Relaxed point defects in Nb2C (P-3m1)

Each is one defect in a periodic cell, named by the atoms that it adds and removes. Nearby atoms may have rearranged, and its site needn't be the most stable one. Unless it was free, the lattice is the bulk crystal's, which may come from another functional.

Bi in place of one Nb atom (BiC18Nb35), relaxed in r2SCAN:
54
Lattice="-9.3998 0 0 4.6999 -8.1405 0 0 0 9.9658" pbc="T T T"
Nb -1.583 -6.321 1.206
Nb 1.583 -6.321 1.206
Nb -6.268 -3.637 1.206
Nb -3.132 -3.637 1.206
Nb -7.851 -0.896 1.206
Nb -4.7 -0.904 1.232
Nb -1.549 -0.896 1.206
Nb 0 -3.618 1.261
Bi -4.7 -6.331 1.705
Nb 0 -7.231 3.727
Nb -1.572 -4.525 3.727
Nb 1.572 -4.525 3.727
Nb -6.271 -1.812 3.727
Nb -3.129 -1.812 3.727
Nb 0 -1.803 3.727
Nb -3.081 -7.266 3.823
Nb 3.081 -7.266 3.823
Nb -4.7 -4.462 3.823
C -4.7 -8.139 5.01
C -6.265 -5.428 5.01
C -3.135 -5.428 5.01
C 0 -5.43 4.971
C -7.831 -2.712 4.971
C -4.7 -2.691 5.003
C -1.569 -2.712 4.971
C -6.247 -0.011 5.003
C -3.152 -0.011 5.003
Nb -4.7 -6.331 6.242
Nb -1.559 -6.326 6.237
Nb 1.559 -6.326 6.237
Nb -6.275 -3.615 6.237
Nb -3.125 -3.615 6.237
Nb 0 -3.618 6.19
Nb -7.834 -0.914 6.237
Nb -4.7 -0.904 6.222
Nb -1.565 -0.914 6.237
Nb -3.154 -7.224 8.702
Nb 0 -7.242 8.718
Nb 3.154 -7.224 8.702
Nb -4.7 -4.547 8.702
Nb -1.535 -4.504 8.684
Nb 1.535 -4.504 8.684
Nb -6.261 -1.806 8.718
Nb -3.139 -1.806 8.718
Nb 0 -1.846 8.684
C -3.056 -5.382 9.864
C 3.056 -5.382 9.864
C 0 -0.089 9.864
C -1.572 -8.138 9.953
C 1.572 -8.138 9.953
C 0 -5.426 9.954
C -4.7 -2.719 9.953
C -1.566 -2.714 9.954
C 1.566 -2.714 9.954
